Relaxed structures: R-3m RbHoS2(0001) on P63mc CdBr2(0001)

2 cells of RbHoS2(0001) on 2 of CdBr2(0001), with [11-20] along [11-20]; the film is strained by −0.8% and −0.8% in the plane and +0.5% along its normal. The learned potential PET-MAD placed the film on the substrate, for up to three pairs of terminations. DFT then relaxed up to 6 Å on each side of the interface, with the rest of the substrate held and the rest of the film rigid, and the same atoms of each slab alone.

The interface (16 Br, 8 Cd, 6 Ho, 6 Rb and 12 S atoms), relaxed in r2SCAN+rVV10:
48
Lattice="3.99 0 0 0 6.9108 0 0 0 60.48" pbc="T T F"
Br 0 2.3 6.651
Br 1.995 5.755 6.651
Cd 1.996 1.148 8.212
Cd 0.001 4.603 8.212
Br 1.995 3.451 9.773
Br 0 6.907 9.773
Br 1.995 1.152 12.915
Br 0 4.607 12.915
Cd 0 2.304 14.486
Cd 1.995 5.759 14.486
Br 0 0 16.056
Br 1.995 3.455 16.056
Br 0 2.304 19.221
Br 1.995 5.759 19.221
Cd 1.995 1.152 20.792
Cd 0 4.607 20.792
Br 0 0 22.362
Br 1.995 3.455 22.362
Br 2.011 1.153 25.478
Br 0.016 4.603 25.459
Cd 0.017 2.312 27.032
Cd 2.013 5.747 27.003
Br 2.013 3.459 28.619
Br 0.019 6.902 28.614
Rb 2.025 1.12 31.468
S 2.027 3.416 33.548
S 0.031 6.874 33.541
Ho 0.032 2.283 35.019
Ho 2.026 5.701 34.993
S 2.027 1.104 36.495
S 0.032 4.58 36.496
Rb 2.027 3.419 38.829
Rb 0.032 6.875 38.829
S 0.031 2.267 41.176
S 2.026 5.722 41.176
Ho 2.027 1.116 42.654
Ho 0.032 4.571 42.654
S 2.027 3.42 44.131
S 0.032 6.875 44.131
Rb 0.032 2.268 46.476
Rb 2.027 5.723 46.476
S 2.025 1.13 48.799
S 0.03 4.558 48.798
Ho 2.023 3.434 50.321
Ho 0.028 6.855 50.29
S 0.03 2.266 51.805
S 2.027 5.726 51.785
Rb 2.026 1.095 53.867

The strained slab of R-3m RbHoS2(0001) alone (6 Ho, 6 Rb and 12 S atoms), relaxed in r2SCAN+rVV10:
24
Lattice="3.99 0 0 0 6.9108 0 0 0 35.84" pbc="T T F"
Rb 2.03 1.134 6.776
S 2.03 3.424 8.8
S 0.035 6.877 8.788
Ho 0.035 2.291 10.285
Ho 2.03 5.703 10.259
S 2.03 1.106 11.749
S 0.035 4.586 11.752
Rb 2.031 3.423 14.098
Rb 0.036 6.878 14.098
S 0.036 2.27 16.445
S 2.031 5.725 16.445
Ho 2.032 1.119 17.922
Ho 0.037 4.575 17.922
S 2.032 3.423 19.4
S 0.037 6.879 19.4
Rb 0.036 2.271 21.745
Rb 2.031 5.726 21.745
S 2.029 1.133 24.067
S 0.034 4.561 24.067
Ho 2.028 3.438 25.59
Ho 0.033 6.859 25.558
S 0.035 2.269 27.074
S 2.031 5.729 27.054
Rb 2.031 1.099 29.136
